Relaxed structures: P21/m HfS3(001) on Fm-3m Li3Sb(110)

3 cells of HfS3(001) on 2 of Li3Sb(110), with [1-10] along [001]; the film is strained by +4.9% and +4.6% in the plane and −2.7% along its normal. The learned potential PET-MAD placed the film on the substrate, for up to three pairs of terminations. DFT then relaxed up to 6 Å on each side of the interface, with the rest of the substrate held and the rest of the film rigid, and the same atoms of each slab alone.

The interface (18 Hf, 60 Li, 54 S and 20 Sb atoms), relaxed in r2SCAN+rVV10:
152
Lattice="0 6.5257 0 -9.2287 0 0 0 0 60.48" pbc="T T F"
Li -9.223 1.407 7.194
Li -4.608 1.407 7.194
Li -9.222 5.12 7.201
Li -4.608 5.12 7.201
Sb -6.916 0.004 7.254
Sb -2.302 0.004 7.254
Li -6.914 3.261 7.524
Li -2.3 3.261 7.524
Sb -9.227 3.265 9.428
Sb -4.613 3.265 9.428
Li -4.617 0 9.536
Li -0.003 0 9.536
Li -6.92 1.572 9.555
Li -2.306 1.572 9.555
Li -6.921 4.956 9.553
Li -2.307 4.956 9.553
Sb -6.921 0 11.82
Sb -2.307 0 11.82
Li -4.614 1.631 11.82
Li 0 1.631 11.82
Li -6.921 3.263 11.82
Li -2.307 3.263 11.82
Li -4.614 4.894 11.82
Li 0 4.894 11.82
Li -4.614 0 14.127
Li 0 0 14.127
Li -6.921 1.631 14.127
Li -2.307 1.631 14.127
Sb -4.614 3.263 14.127
Sb 0 3.263 14.127
Li -6.921 4.894 14.127
Li -2.307 4.894 14.127
Sb -6.921 0 16.434
Sb -2.307 0 16.434
Li -4.614 1.631 16.434
Li 0 1.631 16.434
Li -6.921 3.263 16.434
Li -2.307 3.263 16.434
Li -4.614 4.894 16.434
Li 0 4.894 16.434
Li -4.614 0 18.741
Li 0 0 18.741
Li -6.921 1.631 18.741
Li -2.307 1.631 18.741
Sb -4.614 3.263 18.741
Sb 0 3.263 18.741
Li -6.921 4.894 18.741
Li -2.307 4.894 18.741
Sb -6.921 0 21.048
Sb -2.307 0 21.048
Li -4.614 1.631 21.048
Li 0 1.631 21.048
Li -6.921 3.263 21.048
Li -2.307 3.263 21.048
Li -4.614 4.894 21.048
Li 0 4.894 21.048
Li -4.614 0 23.355
Li 0 0 23.355
Li -6.921 1.631 23.355
Li -2.307 1.631 23.355
Sb -4.614 3.263 23.355
Sb 0 3.263 23.355
Li -6.921 4.894 23.355
Li -2.307 4.894 23.355
Sb -6.856 0.002 25.63
Li -9.216 1.402 25.622
Li -4.628 1.532 25.555
Li -7.08 3.281 25.576
Li -2.055 3.255 25.607
Sb -2.369 0.001 25.667
Li -4.62 4.97 25.656
Li -9.218 5.082 25.717
Sb -9.159 3.163 27.528
Li -6.906 1.743 27.923
Sb -4.54 3.242 27.874
Li -7.17 4.917 27.938
Li -2.096 1.684 27.988
Li -4.452 0.101 28.078
Li -2.102 4.829 28.058
Li -8.926 1.54 29.907
S -8.202 5.523 30.317
S -3.529 5.635 30.324
S -2.043 1.247 30.407
S -6.52 1.54 30.423
S -4.845 3.79 30.374
S -0.27 3.868 30.559
Hf -4.262 1.396 31.74
Hf -7.255 3.653 31.886
Hf -1.221 5.779 31.923
S -8.864 1.422 32.771
S -2.681 3.591 32.773
S -5.776 5.777 32.753
S -2.776 0.332 33.647
S -5.717 2.515 33.62
S -8.82 4.718 33.7
Hf -7.312 0.333 34.556
Hf -1.16 2.508 34.556
Hf -4.236 4.683 34.556
S -5.167 0.098 36.047
S -8.243 2.273 36.047
S -2.091 4.448 36.047
S -0.224 0.589 36.066
S -3.3 2.764 36.066
S -6.376 4.94 36.066
S -2.813 0.166 39.053
S -7.089 0.653 39.075
S -5.889 2.341 39.053
S -0.937 2.828 39.075
S -8.965 4.517 39.053
S -4.013 5.003 39.075
Hf -4.944 0.418 40.567
Hf -8.02 2.593 40.567
Hf -1.868 4.769 40.567
S -0.333 0.416 41.432
S -3.409 2.591 41.432
S -6.485 4.766 41.432
S -6.482 1.507 42.367
S -0.329 3.682 42.367
S -3.406 5.857 42.367
Hf -1.871 1.502 43.236
Hf -4.948 3.677 43.236
Hf -8.024 5.852 43.236
S -8.954 1.266 44.727
S -4.011 1.758 44.746
S -2.802 3.442 44.727
S -7.088 3.933 44.746
S -5.878 5.617 44.727
S -0.935 6.109 44.746
S -6.601 1.335 47.733
S -0.448 3.51 47.733
S -3.524 5.686 47.733
S -1.648 1.822 47.755
S -4.725 3.997 47.755
S -7.801 6.172 47.755
Hf -8.732 1.587 49.247
Hf -2.579 3.762 49.247
Hf -5.655 5.938 49.247
S -4.119 1.586 50.108
S -7.195 3.761 50.108
S -1.042 5.936 50.108
S -7.194 0.501 51.038
S -1.041 2.676 51.038
S -4.117 4.852 51.038
Hf -2.581 0.498 51.906
Hf -5.658 2.673 51.906
Hf -8.734 4.848 51.906
S -0.443 0.262 53.402
S -4.714 0.743 53.416
S -3.52 2.437 53.402
S -7.79 2.918 53.416
S -6.596 4.612 53.402
S -1.638 5.093 53.416

The strained slab of P21/m HfS3(001) alone (18 Hf and 54 S atoms), relaxed in r2SCAN+rVV10:
72
Lattice="0 6.5257 0 -9.2287 0 0 0 0 38.4" pbc="T T F"
S -2.069 1.155 7.684
S -6.341 1.628 7.68
S -5.145 3.33 7.684
S -0.188 3.804 7.68
S -8.222 5.506 7.684
S -3.264 5.979 7.68
Hf -4.206 1.391 9.189
Hf -7.282 3.566 9.189
Hf -1.129 5.741 9.189
S -8.82 1.389 10.052
S -2.668 3.564 10.052
S -5.744 5.739 10.052
S -2.668 0.302 10.991
S -5.744 2.478 10.991
S -8.82 4.653 10.991
Hf -7.282 0.298 11.854
Hf -1.13 2.474 11.854
Hf -4.206 4.649 11.854
S -5.137 0.063 13.346
S -8.213 2.238 13.346
S -2.061 4.414 13.346
S -0.194 0.555 13.365
S -3.27 2.73 13.365
S -6.346 4.905 13.365
S -2.783 0.132 16.352
S -7.059 0.618 16.373
S -5.859 2.307 16.352
S -0.907 2.793 16.373
S -8.935 4.482 16.352
S -3.983 4.969 16.373
Hf -4.914 0.384 17.866
Hf -7.99 2.559 17.866
Hf -1.837 4.734 17.866
S -0.303 0.382 18.731
S -3.379 2.557 18.731
S -6.455 4.732 18.731
S -6.452 1.472 19.666
S -0.299 3.647 19.666
S -3.376 5.823 19.666
Hf -1.841 1.467 20.534
Hf -4.918 3.643 20.534
Hf -7.994 5.818 20.534
S -8.924 1.232 22.026
S -3.981 1.724 22.045
S -2.772 3.407 22.026
S -7.057 3.899 22.045
S -5.848 5.583 22.026
S -0.905 6.074 22.045
S -6.571 1.301 25.032
S -0.418 3.476 25.032
S -3.494 5.651 25.032
S -1.618 1.787 25.053
S -4.694 3.962 25.053
S -7.771 6.138 25.053
Hf -8.701 1.553 26.546
Hf -2.549 3.728 26.546
Hf -5.625 5.903 26.546
S -4.089 1.551 27.407
S -7.165 3.727 27.407
S -1.012 5.902 27.407
S -7.163 0.467 28.337
S -1.011 2.642 28.337
S -4.087 4.817 28.337
Hf -2.551 0.463 29.205
Hf -5.628 2.639 29.205
Hf -8.704 4.814 29.205
S -0.413 0.227 30.7
S -4.684 0.708 30.715
S -3.49 2.403 30.7
S -7.76 2.884 30.715
S -6.566 4.578 30.7
S -1.608 5.059 30.715
